Relaxed surfaces of Sr3LaMnCrO8 (Amm2)

Miller indices refer to the conventional cell with roughly a = 5.5 Å, b = 5.5 Å, c = 12.6 Å. A slab's termination, or an adsorbate's site, needn't be the most stable one. Unless it was free, the lattice is the bulk crystal's, which may come from another functional.

A (110) slab with OH added as an adsorbate (4 Cr, 1 H, 4 La, 4 Mn, 33 O and 12 Sr atoms, net moment 5 μB), relaxed in r2SCAN with the first 28 atoms held:
58
Lattice="7.632 0 0 0 12.4907 0 0 0 21.4364" pbc="T T F"
O 0.048 4.389 6.347
O 3.769 4.395 6.435
Sr 5.739 6.289 6.638
O 3.707 10.721 6.586
O 0.083 10.754 6.602
Mn 5.703 10.776 6.617
Sr 5.733 2.585 6.659
Sr 1.873 6.323 6.679
O 5.699 0.17 6.761
La 1.855 2.583 6.778
O 5.788 8.764 6.794
O 1.909 0.326 6.926
Cr 1.908 10.763 6.877
O 1.822 8.749 6.976
O 0.041 2.446 8.349
O 3.748 2.504 8.345
Mn 3.811 4.481 8.307
O 3.836 6.398 8.267
O 7.584 6.529 8.328
O 5.666 4.412 8.369
O 1.94 4.475 8.394
Cr 7.611 4.475 8.36
Sr 3.847 8.928 8.436
La 7.562 8.958 8.385
Sr 3.865 12.487 8.517
Sr 7.572 12.488 8.528
O 5.745 10.701 8.668
O 1.879 10.759 8.658
O 3.825 4.496 10.272
O 7.591 4.453 10.307
Sr 1.835 6.309 10.363
Sr 5.774 6.28 10.391
O 5.761 0.319 10.53
Sr 1.879 2.635 10.469
La 5.736 2.673 10.51
O 3.766 10.726 10.54
O 1.946 8.744 10.571
O 5.662 8.697 10.595
O 0.034 10.648 10.579
Mn 1.894 10.685 10.642
Cr 5.724 10.734 10.561
O 1.857 0.16 10.658
O 3.902 2.483 11.897
Cr 3.793 4.589 12.044
O 3.756 6.434 11.955
O 7.547 2.555 12.136
Mn 0.02 4.488 12.239
O 0.062 6.318 12.154
Sr 7.593 0.015 12.291
Sr 3.815 0.066 12.255
La 3.95 8.886 12.305
O 2.135 4.416 12.443
O 5.488 4.516 12.419
Sr 7.521 8.821 12.429
O 1.949 10.645 12.508
O 5.645 10.804 12.525
O 5.596 8.139 13.805
H 5.625 7.188 13.952

A (110) slab with OH added as an adsorbate (4 Cr, 1 H, 4 La, 4 Mn, 33 O and 12 Sr atoms, net moment 5 μB), relaxed in r2SCAN with the first 28 atoms held:
58
Lattice="7.632 0 0 0 12.4907 0 0 0 21.4364" pbc="T T F"
O 0.048 4.389 6.347
O 3.769 4.395 6.435
Sr 5.739 6.289 6.638
O 3.707 10.721 6.586
O 0.083 10.754 6.602
Mn 5.703 10.776 6.617
Sr 5.733 2.585 6.659
Sr 1.873 6.323 6.679
O 5.699 0.17 6.761
La 1.855 2.583 6.778
O 5.788 8.764 6.794
O 1.909 0.326 6.926
Cr 1.908 10.763 6.877
O 1.822 8.749 6.976
O 0.041 2.446 8.349
O 3.748 2.504 8.345
Mn 3.811 4.481 8.307
O 3.836 6.398 8.267
O 7.584 6.529 8.328
O 5.666 4.412 8.369
O 1.94 4.475 8.394
Cr 7.611 4.475 8.36
Sr 3.847 8.928 8.436
La 7.562 8.958 8.385
Sr 3.865 12.487 8.517
Sr 7.572 12.488 8.528
O 5.745 10.701 8.668
O 1.879 10.759 8.658
O 7.59 4.465 10.232
O 3.84 4.496 10.259
Sr 1.861 6.234 10.386
Sr 5.748 6.238 10.38
Sr 1.867 2.671 10.482
O 5.656 8.698 10.477
O 0.033 10.665 10.545
O 3.77 10.73 10.526
Cr 5.723 10.741 10.55
O 5.743 0.22 10.587
La 5.783 2.727 10.56
O 1.968 8.74 10.566
Mn 1.896 10.779 10.647
O 1.876 0.162 10.665
O 3.861 2.612 12.011
O 3.808 6.538 12.024
O 7.577 2.593 12.09
Cr 3.78 4.494 12.105
O 0.013 6.428 12.137
La 3.822 8.82 12.12
Sr 7.624 8.83 12.24
O 1.997 4.518 12.317
O 5.64 4.531 12.284
Mn 7.628 4.556 12.286
Sr 3.907 0.092 12.447
O 5.653 10.49 12.421
Sr 7.524 0.093 12.476
O 1.947 10.616 12.493
O 5.7 0.602 13.941
H 5.725 1.513 14.244

A (110) slab with OH added as an adsorbate (4 Cr, 1 H, 4 La, 4 Mn, 33 O and 12 Sr atoms, net moment 5 μB), relaxed in r2SCAN with the first 28 atoms held:
58
Lattice="7.632 0 0 0 12.4907 0 0 0 21.4364" pbc="T T F"
O 0.048 4.389 6.347
O 3.769 4.395 6.435
Sr 5.739 6.289 6.638
O 3.707 10.721 6.586
O 0.083 10.754 6.602
Mn 5.703 10.776 6.617
Sr 5.733 2.585 6.659
Sr 1.873 6.323 6.679
O 5.699 0.17 6.761
La 1.855 2.583 6.778
O 5.788 8.764 6.794
O 1.909 0.326 6.926
Cr 1.908 10.763 6.877
O 1.822 8.749 6.976
O 0.041 2.446 8.349
O 3.748 2.504 8.345
Mn 3.811 4.481 8.307
O 3.836 6.398 8.267
O 7.584 6.529 8.328
O 5.666 4.412 8.369
O 1.94 4.475 8.394
Cr 7.611 4.475 8.36
Sr 3.847 8.928 8.436
La 7.562 8.958 8.385
Sr 3.865 12.487 8.517
Sr 7.572 12.488 8.528
O 5.745 10.701 8.668
O 1.879 10.759 8.658
O 7.596 4.449 10.245
O 3.829 4.498 10.257
Sr 1.838 6.252 10.399
Sr 5.771 6.271 10.398
Sr 1.875 2.685 10.474
La 5.742 2.709 10.524
O 3.768 10.723 10.526
O 1.869 0.185 10.586
O 5.746 0.276 10.567
O 5.681 8.719 10.553
O 1.965 8.755 10.598
O 0.036 10.653 10.554
Cr 5.721 10.662 10.573
Mn 1.897 10.753 10.612
O 3.884 2.519 11.961
O 3.828 6.446 12.008
O 7.552 2.527 12.117
Cr 3.796 4.569 12.08
O 7.624 6.35 12.143
Sr 3.825 0.086 12.239
Sr 7.603 0.041 12.268
O 2.033 4.472 12.342
O 5.609 4.487 12.31
Mn 7.617 4.498 12.281
La 3.723 8.845 12.294
Sr 0.095 8.805 12.425
O 1.944 10.783 12.443
O 5.649 10.694 12.51
O 2.047 8.254 13.83
H 2.019 7.309 14.017

A (110) slab with OH added as an adsorbate (4 Cr, 1 H, 4 La, 4 Mn, 33 O and 12 Sr atoms, net moment 5 μB), relaxed in r2SCAN with the first 28 atoms held:
58
Lattice="7.632 0 0 0 12.4907 0 0 0 21.4364" pbc="T T F"
O 0.048 4.389 6.347
O 3.769 4.395 6.435
Sr 5.739 6.289 6.638
O 3.707 10.721 6.586
O 0.083 10.754 6.602
Mn 5.703 10.776 6.617
Sr 5.733 2.585 6.659
Sr 1.873 6.323 6.679
O 5.699 0.17 6.761
La 1.855 2.583 6.778
O 5.788 8.764 6.794
O 1.909 0.326 6.926
Cr 1.908 10.763 6.877
O 1.822 8.749 6.976
O 0.041 2.446 8.349
O 3.748 2.504 8.345
Mn 3.811 4.481 8.307
O 3.836 6.398 8.267
O 7.584 6.529 8.328
O 5.666 4.412 8.369
O 1.94 4.475 8.394
Cr 7.611 4.475 8.36
Sr 3.847 8.928 8.436
La 7.562 8.958 8.385
Sr 3.865 12.487 8.517
Sr 7.572 12.488 8.528
O 5.745 10.701 8.668
O 1.879 10.759 8.658
O 3.835 4.471 10.234
O 7.589 4.455 10.234
Sr 1.884 6.183 10.402
Sr 5.722 6.198 10.399
Sr 1.886 2.757 10.474
La 5.732 2.814 10.521
O 3.761 10.721 10.545
O 5.712 0.304 10.635
O 1.979 8.745 10.613
O 5.63 8.684 10.606
O 0.036 10.666 10.589
Mn 1.898 10.732 10.638
Cr 5.713 10.727 10.582
O 1.889 0.165 10.685
O 3.804 6.427 12.048
O 7.554 2.537 12.123
O 3.847 2.675 12.081
O 0.013 6.428 12.163
La 3.85 8.831 12.158
Sr 3.829 0.081 12.269
Sr 7.596 0.105 12.272
O 1.938 4.504 12.331
O 5.694 4.514 12.305
Mn 7.626 4.539 12.329
Sr 7.607 8.816 12.274
Cr 3.763 4.516 12.405
O 1.967 10.638 12.506
O 5.586 10.613 12.594
O 3.837 4.568 14.187
H 4.791 4.559 14.358

A (110) slab (4 Cr, 4 La, 4 Mn, 32 O and 12 Sr atoms, net moment 4 μB), relaxed in r2SCAN with the first 28 atoms held:
56
Lattice="7.632 0 0 0 12.4907 0 0 0 21.4364" pbc="T T F"
O 0.048 4.389 6.347
O 3.769 4.395 6.435
Sr 5.739 6.289 6.638
O 3.707 10.721 6.586
O 0.083 10.754 6.602
Mn 5.703 10.776 6.617
Sr 5.733 2.585 6.659
Sr 1.873 6.323 6.679
O 5.699 0.17 6.761
La 1.855 2.583 6.778
O 5.788 8.764 6.794
O 1.909 0.326 6.926
Cr 1.908 10.763 6.877
O 1.822 8.749 6.976
O 0.041 2.446 8.349
O 3.748 2.504 8.345
Mn 3.811 4.481 8.307
O 3.836 6.398 8.267
O 7.584 6.529 8.328
O 5.666 4.412 8.369
O 1.94 4.475 8.394
Cr 7.611 4.475 8.36
Sr 3.847 8.928 8.436
La 7.562 8.958 8.385
Sr 3.865 12.487 8.517
Sr 7.572 12.488 8.528
O 5.745 10.701 8.668
O 1.879 10.759 8.658
O 3.826 4.518 10.277
O 7.592 4.455 10.267
Sr 1.84 6.244 10.42
Sr 5.766 6.244 10.409
Sr 1.858 2.684 10.498
La 5.777 2.715 10.549
O 3.765 10.72 10.542
O 5.753 0.285 10.609
O 5.666 8.692 10.586
O 1.956 8.751 10.59
O 0.039 10.659 10.567
Mn 1.894 10.725 10.63
Cr 5.726 10.72 10.575
O 1.87 0.154 10.671
O 3.883 2.509 11.958
O 3.796 6.576 12.01
O 7.549 2.521 12.142
Cr 3.796 4.516 12.058
O 0.007 6.417 12.175
La 3.85 8.83 12.161
Sr 7.597 0.043 12.297
Sr 3.832 0.079 12.255
Mn 0.002 4.532 12.32
O 5.624 4.511 12.333
Sr 7.604 8.831 12.278
O 1.999 4.477 12.35
O 1.936 10.638 12.501
O 5.657 10.633 12.59

A (110) slab (4 Cr, 4 La, 4 Mn, 32 O and 12 Sr atoms, net moment 4 μB), relaxed in HSE06+D4 with the first 28 atoms held:
56
Lattice="7.632 0 0 0 12.4907 0 0 0 21.4364" pbc="T T F"
O 0.048 4.389 6.347
O 3.769 4.395 6.435
Sr 5.739 6.289 6.638
O 3.707 10.721 6.586
O 0.083 10.754 6.602
Mn 5.703 10.776 6.617
Sr 5.733 2.585 6.659
Sr 1.873 6.323 6.679
O 5.699 0.17 6.761
La 1.855 2.583 6.778
O 5.788 8.764 6.794
O 1.909 0.326 6.926
Cr 1.908 10.763 6.877
O 1.822 8.749 6.976
O 0.041 2.446 8.349
O 3.748 2.504 8.345
Mn 3.811 4.481 8.307
O 3.836 6.398 8.267
O 7.584 6.529 8.328
O 5.666 4.412 8.369
O 1.94 4.475 8.394
Cr 7.611 4.475 8.36
Sr 3.847 8.928 8.436
La 7.562 8.958 8.385
Sr 3.865 12.487 8.517
Sr 7.572 12.488 8.528
O 5.745 10.701 8.668
O 1.879 10.759 8.658
O 3.83 4.514 10.258
O 7.582 4.452 10.268
Sr 1.833 6.239 10.402
Sr 5.771 6.241 10.389
Sr 1.852 2.682 10.49
La 5.778 2.718 10.531
O 3.754 10.716 10.532
O 5.757 0.288 10.603
O 5.663 8.684 10.571
O 1.958 8.752 10.574
O 0.048 10.643 10.554
Mn 1.892 10.718 10.629
Cr 5.724 10.716 10.57
O 1.863 0.134 10.671
O 3.883 2.508 11.907
Cr 3.797 4.52 12.02
O 3.795 6.564 11.963
O 7.547 2.532 12.125
La 3.853 8.821 12.114
Sr 3.837 0.082 12.218
O 0.009 6.397 12.158
Sr 7.597 8.82 12.245
Sr 7.591 0.044 12.265
Mn 0.002 4.525 12.292
O 2.027 4.471 12.334
O 5.594 4.503 12.317
O 1.937 10.62 12.476
O 5.648 10.615 12.572
